Relaxed structures: amorphous Fe75Si15P10

A learned potential made each cell by melting and quenching, and DFT then relaxed it at 0 K.

A cell of the glass, with its volume free (75 Fe, 10 P and 15 Si atoms), relaxed in r2SCAN:
100
Lattice="10.597 0 0 0 10.597 0 0 0 10.597" pbc="T T T"
Si 9.594 10.479 0.013
Fe 6.975 10.458 0.059
Si 2.046 0.06 0.202
Fe 0.299 2.077 0.401
Fe 3.212 8.124 0.418
Fe 4.362 0.576 0.638
P 8.638 3.148 0.612
Si 1.342 6.355 0.593
Fe 5.059 6.272 0.869
Fe 6.511 2.281 1.09
Fe 10.027 4.774 1.129
Si 1.817 3.904 1.323
Fe 4.373 3.57 1.388
Fe 9.754 7.228 1.545
Fe 6.967 4.69 1.651
Fe 8.848 1.245 1.754
Fe 5.497 9.158 1.836
Fe 2.383 1.71 1.921
Fe 0.431 0.073 2.032
Fe 8.413 9.405 1.971
Fe 2.968 5.757 2.16
Fe 1.529 8.119 2.154
Fe 6.955 7.166 2.276
Fe 3.036 10.038 2.437
Fe 6.682 0.441 2.63
Si 4.533 1.444 2.852
Fe 8.785 3.488 2.944
P 8.838 5.711 2.865
Fe 3.984 7.683 2.956
Fe 0.553 2.748 3.15
P 10.296 8.794 3.069
Fe 0.728 5.264 3.197
Si 5.069 5.341 3.187
Fe 6.098 3.188 3.416
Fe 3.184 3.531 3.581
P 7.991 1.673 3.946
P 2.03 7.021 4.059
Fe 8.747 7.538 4.127
Si 7.145 9.235 4.096
Fe 4.88 9.763 4.19
Fe 9.246 10.424 4.183
Fe 7.187 5.293 4.329
Si 1.002 0.454 4.375
Fe 5.746 7.37 4.412
Fe 2.671 9.097 4.654
Fe 3.236 1.046 4.894
Fe 5.871 1.25 4.883
Fe 9.891 2.166 5.121
Fe 9.513 4.785 5.089
Fe 3.457 5.587 5.073
Si 1.157 3.922 5.267
Fe 0.32 8.673 5.266
Fe 7.509 3.183 5.526
Fe 1.067 6.176 5.865
Si 3.54 3.084 5.986
Fe 5.564 4.712 6.042
P 9.619 6.962 6.135
Fe 7.188 6.984 6.195
Fe 8.547 8.993 6.209
Fe 1.32 1.892 6.428
Fe 6.308 9.724 6.392
Si 10.11 0.153 6.539
Fe 7.933 1.08 6.54
Si 4.013 9.98 6.531
Fe 4.898 7.647 6.595
Fe 1.708 10.121 6.67
Fe 2.511 7.798 6.77
Si 7.969 4.875 7.035
Fe 5.144 1.562 7.077
Fe 9.55 2.945 7.452
Fe 2.032 4.198 7.588
P 3.702 5.843 7.567
Fe 10.356 5.354 7.695
Fe 0.093 8.372 7.863
Fe 6.85 3.049 8.037
Fe 3.011 1.013 8.216
Fe 4.37 3.694 8.16
Fe 8.503 6.986 8.151
Fe 6.09 5.775 8.309
P 6.699 0.435 8.354
Fe 6.69 8.476 8.398
Fe 8.729 9.986 8.401
P 1.073 2.432 8.674
Fe 0.555 0.267 8.822
Fe 1.789 6.724 8.841
Si 2.407 9.139 8.798
Fe 4.326 7.531 8.965
Fe 4.74 9.964 9.014
Fe 8.539 4.452 9.351
Fe 8.341 1.661 9.504
Fe 5.357 1.845 9.581
Fe 0.814 4.412 9.735
Fe 10 6.511 9.863
Fe 2.959 2.654 10.087
Si 5.808 4.208 10.121
Fe 3.32 5.187 10.084
Fe 8.485 8.392 10.305
Fe 7.395 6.273 10.385
Fe 0.643 8.646 10.433
P 5.999 8.185 10.525

A cell of the glass, with its volume free (75 Fe, 10 P and 15 Si atoms), relaxed in r2SCAN:
100
Lattice="10.5609 0 0 0 10.5609 0 0 0 10.5609" pbc="T T T"
Fe 1.146 0.064 0.138
Fe 7.634 5.22 0.247
P 3.155 9.633 0.232
Fe 3.847 1.287 0.344
Si 6.527 7.516 0.333
Fe 9.811 3.528 0.439
Fe 10.45 5.886 0.363
Fe 7.764 9.505 0.548
Si 6.401 1.03 0.639
Fe 9.154 1.128 0.615
Fe 2.176 3.833 0.57
Fe 5.288 3.335 0.791
Fe 10.185 8.681 1.02
Si 0.926 1.992 1.618
Si 1.859 6.082 1.623
Fe 8.473 7.106 1.666
Fe 5.094 9.64 1.693
Fe 7.398 3.094 1.934
Si 4.426 7.155 1.852
Fe 1.987 8.411 1.915
Fe 6.375 5.617 2.128
Fe 2.581 0.226 2.172
Fe 3.736 4.886 2.185
Si 9.068 4.928 2.216
Fe 10.515 0.003 2.512
Fe 3.171 2.574 2.542
Fe 7.663 0.428 2.573
Fe 5.303 1.393 2.636
Fe 0.921 4.188 2.753
Fe 6.606 8.145 2.904
Fe 9.483 2.443 2.954
P 8.864 8.892 3.042
Fe 0.04 6.775 3.052
Si 5.308 3.587 3.346
Fe 3.85 8.608 3.624
P 3.707 0.455 4.035
Fe 5.077 6.088 4.047
Fe 2.376 5.733 4.114
Fe 1.009 1.933 4.151
Si 7.256 4.773 4.164
Fe 7.275 2.338 4.272
Fe 1.608 10.111 4.289
Fe 6.042 10.2 4.258
Fe 9.565 4.465 4.429
Fe 8.448 6.786 4.413
P 1.714 7.92 4.416
Fe 9.171 0.262 4.451
Fe 3.113 3.38 4.837
P 5.599 8.125 5.023
Fe 10.097 8.641 5.054
P 1.006 4.075 5.224
Fe 5.119 1.671 5.332
P 7.396 0.68 5.734
Fe 9.353 2.408 5.749
Fe 5.734 3.978 5.718
P 4.001 5.225 5.848
Fe 0.471 6.522 5.791
Fe 7.718 8.788 5.822
Fe 3.486 7.341 5.892
P 0.337 0.36 5.967
Fe 4.126 9.701 5.988
Fe 2.583 1.017 6.087
Fe 6.426 6.41 6.236
Fe 7.926 4.477 6.482
Fe 1.755 9.012 6.609
Fe 10.226 4.598 6.968
Fe 0.984 2.479 7.065
Si 8.759 6.746 7.078
Fe 6.927 2.319 7.225
Fe 4.036 3.269 7.204
Fe 2.181 5.035 7.241
Fe 9.009 0.314 7.265
P 4.342 1.096 7.411
Fe 6.122 10.39 7.377
Fe 10.058 8.674 7.507
Si 5.145 8.223 7.775
Fe 4.405 5.877 8.003
Si 2.641 7.473 8.066
Fe 0.893 0.153 8.192
Fe 9.19 2.628 8.309
Fe 0.366 6.548 8.332
Fe 7.629 8.803 8.37
Fe 6.166 4.231 8.634
Fe 3.299 10.006 8.553
Fe 6.733 6.542 8.663
Fe 2.634 1.948 8.81
Fe 8.894 4.976 8.893
Fe 0.846 4.227 9.089
Fe 7.612 0.686 9.179
Fe 5.386 1.885 9.181
Si 3.8 3.909 9.431
Si 9.602 9.851 9.542
Si 0.485 2.02 9.668
Fe 9.003 7.399 9.715
Fe 1.179 8.45 9.661
Fe 2.447 5.948 9.849
Fe 5.553 9.767 9.774
Fe 4.112 7.787 10.008
Si 7.563 2.945 10.056
Fe 5.027 5.625 10.524

A cell of the glass, with its volume free (75 Fe, 10 P and 15 Si atoms), relaxed in r2SCAN:
100
Lattice="10.5655 0 0 0 10.5655 0 0 0 10.5655" pbc="T T T"
Fe 2.808 3.291 0.028
Fe 6.382 10.129 0
Fe 2.772 8.751 0.332
Fe 5.263 2.028 0.621
Fe 8.737 5.715 0.556
Fe 9.633 7.781 0.566
Fe 7.021 3.841 0.716
Fe 0.509 9.674 0.71
Fe 0.553 5.141 0.805
Fe 2.089 0.957 0.913
Fe 6.448 6.334 0.985
Fe 9.802 1.254 1.181
Si 4.155 6.691 1.629
P 6.263 8.532 1.649
Fe 9.292 3.571 1.685
Fe 2.887 4.79 1.719
Fe 4.423 10.113 1.655
Fe 1.649 7.196 1.812
P 3.584 2.658 2.116
Fe 8.353 9.971 2.11
Si 6.363 0.796 2.409
Fe 1.065 2.885 2.394
Fe 5.196 4.353 2.446
Si 7.698 5.115 2.641
Fe 8.027 7.488 2.577
Si 10.215 8.475 2.618
Si 2.224 9.539 2.554
Fe 0.227 0.165 3.105
Fe 9.912 6.165 3.055
P 1.327 5.221 3.164
Fe 2.589 1.164 3.342
P 9.536 2.056 3.401
Fe 7.344 2.925 3.438
Fe 5.869 6.562 3.41
Fe 3.901 8.274 3.699
Fe 3.432 5.993 3.883
Fe 6.385 9.091 3.864
Fe 4.552 10.531 4.018
Fe 5.059 2.273 4.067
Fe 1.233 7.894 4.19
Fe 2.811 3.618 4.27
Fe 10.337 4.064 4.362
Fe 7.769 0.567 4.46
Fe 9.031 8.916 4.628
Si 5.184 4.485 4.888
Fe 0.624 1.797 5.049
Fe 7.467 5.142 5.06
P 7.393 7.465 5.107
P 0.239 10.073 5.207
Fe 1.263 5.8 5.346
Fe 2.43 9.814 5.252
Si 2.899 1.553 5.586
Fe 8.936 2.631 5.669
Fe 9.471 6.557 5.686
Fe 5.232 6.896 5.652
P 5.492 0.838 5.94
Si 2.887 7.534 5.945
Fe 6.641 2.832 6.066
Fe 4.606 9.186 6.172
Fe 3.466 5.263 6.251
Fe 6.982 9.606 6.298
Fe 1.798 3.554 6.623
Fe 0.577 8.283 6.57
Fe 9.294 0.202 6.691
Fe 4.325 2.854 6.784
Si 10.403 4.786 6.902
Fe 1.174 0.317 7.175
Si 8.852 8.375 7.205
Fe 8.178 4.437 7.342
Fe 5.713 4.926 7.274
Fe 7.132 6.844 7.33
Fe 3.624 0.415 7.534
Fe 10.438 2.538 7.638
Fe 1.63 6.379 7.7
Si 8.169 1.969 7.97
Fe 4.346 6.876 8.041
Fe 2.783 8.696 8.213
Fe 5.978 0.954 8.298
Si 5.582 9.106 8.364
Fe 3.375 4.447 8.462
Fe 7.895 10.159 8.539
Fe 9.473 6.361 8.611
Fe 2.063 2.032 8.694
Fe 10.378 8.996 8.848
Fe 6.402 3.267 8.874
Fe 0.988 4.542 9.042
P 4.311 2.357 9.078
Fe 10.132 0.877 9.304
Si 7.085 5.5 9.338
P 1.755 10.407 9.386
Fe 9.032 3.727 9.573
Fe 7.662 7.883 9.572
Fe 4.082 0.04 9.862
Si 0.902 7.145 9.926
Fe 2.957 6.226 10.084
Fe 4.988 7.948 10.298
Fe 7.709 1.614 10.446
Fe 4.899 4.89 10.389
Si 0.494 2.78 10.508
P 8.847 9.915 10.509

A cell of the glass, with its volume free (75 Fe, 10 P and 15 Si atoms), relaxed in r2SCAN:
100
Lattice="10.5699 0 0 0 10.5699 0 0 0 10.5699" pbc="T T T"
Fe 5.154 2.333 0.136
Si 7.543 6.025 0.067
Fe 5.624 10.117 0.234
Fe 1.957 8.022 0.449
Fe 7.573 0.9 0.496
Fe 7.293 3.505 0.606
Fe 9.617 4.601 0.762
Si 4.487 8.022 0.956
Fe 5.478 4.978 1.096
Fe 3.098 10.042 1.148
Si 0.797 10.43 1.076
Fe 3.212 5.939 1.185
Fe 9.445 7.098 1.16
Fe 10.104 1.859 1.357
Fe 1.283 3.944 1.46
Fe 9.044 9.739 1.639
Fe 3.571 3.346 1.719
Fe 6.983 8.095 1.838
Si 1.001 6.29 2.023
Si 4.469 1.057 2.094
P 6.852 10.371 2.259
Fe 1.942 1.516 2.424
Fe 7.576 5.795 2.412
Fe 0.409 8.586 2.533
P 8.439 3.638 2.611
Fe 6.182 2.844 2.691
Fe 2.743 7.936 2.731
Fe 5 6.683 2.915
Fe 8.271 1.387 2.974
Fe 5.09 9.212 2.965
P 4.793 4.491 3.339
Fe 9.798 5.263 3.382
Si 8.83 7.703 3.41
Fe 0.063 0.204 3.506
Fe 10.351 2.746 3.567
Fe 2.625 5.531 3.693
P 1.825 3.412 3.856
Fe 3.272 10.365 3.945
Fe 3.781 2.371 3.95
Fe 5.751 0.877 4.124
Fe 0.602 6.981 4.28
Fe 6.966 4.757 4.448
Fe 7.652 9.831 4.406
Fe 6.595 7.573 4.539
Fe 3.811 7.922 4.774
P 7.3 2.417 4.893
Fe 1.444 9.08 4.986
Fe 1.702 1.207 5.177
Fe 9.315 1.246 5.277
Fe 4.614 5.651 5.276
Fe 9.082 3.685 5.39
Fe 0.692 4.84 5.444
Fe 9.596 8.774 5.374
Fe 8.754 6.196 5.465
Si 5.345 9.566 5.509
Fe 5.287 3.231 5.556
Si 4.096 1.138 5.955
Fe 2.901 3.537 6.009
P 6.513 6.155 6.323
Fe 2.536 6.61 6.276
Fe 6.621 1.077 6.544
Si 0.136 6.97 6.622
Fe 0.561 2.795 6.722
Fe 7.146 8.565 6.813
Fe 2.993 9.467 6.791
P 8.58 10.35 6.76
Fe 0.423 10.443 6.771
Fe 7.08 3.991 7.051
Fe 4.829 7.63 7.064
Si 9.716 4.663 7.39
Fe 8.986 2.08 7.639
Fe 4.237 5.024 7.623
Fe 2.541 1.125 7.677
Fe 1.45 5.243 7.88
Fe 9.453 8.531 7.919
Fe 5.108 10.362 7.878
Fe 4.667 2.496 8.004
P 2.456 3.284 8.218
Fe 1.357 7.959 8.319
Fe 7.22 6.534 8.391
P 0.495 1.453 8.598
Fe 7.515 10.406 8.771
Fe 6.851 2.102 8.924
P 2.963 6.581 9.042
Si 6.037 8.518 9.009
Fe 8.285 4.364 9.104
Fe 9.673 6.359 9.136
Si 5.881 4.282 9.295
Fe 3.71 8.777 9.339
Fe 1.6 10.106 9.348
Fe 0.385 3.64 9.454
Si 3.83 0.608 9.641
Fe 5.055 6.464 9.691
Fe 9.683 0.163 9.894
Si 8.993 2.428 9.983
Fe 3.339 4.302 10.02
Fe 8.088 8.445 10.139
Si 10.425 8.521 10.144
Fe 1.111 5.847 10.304
Fe 2.018 1.946 10.474
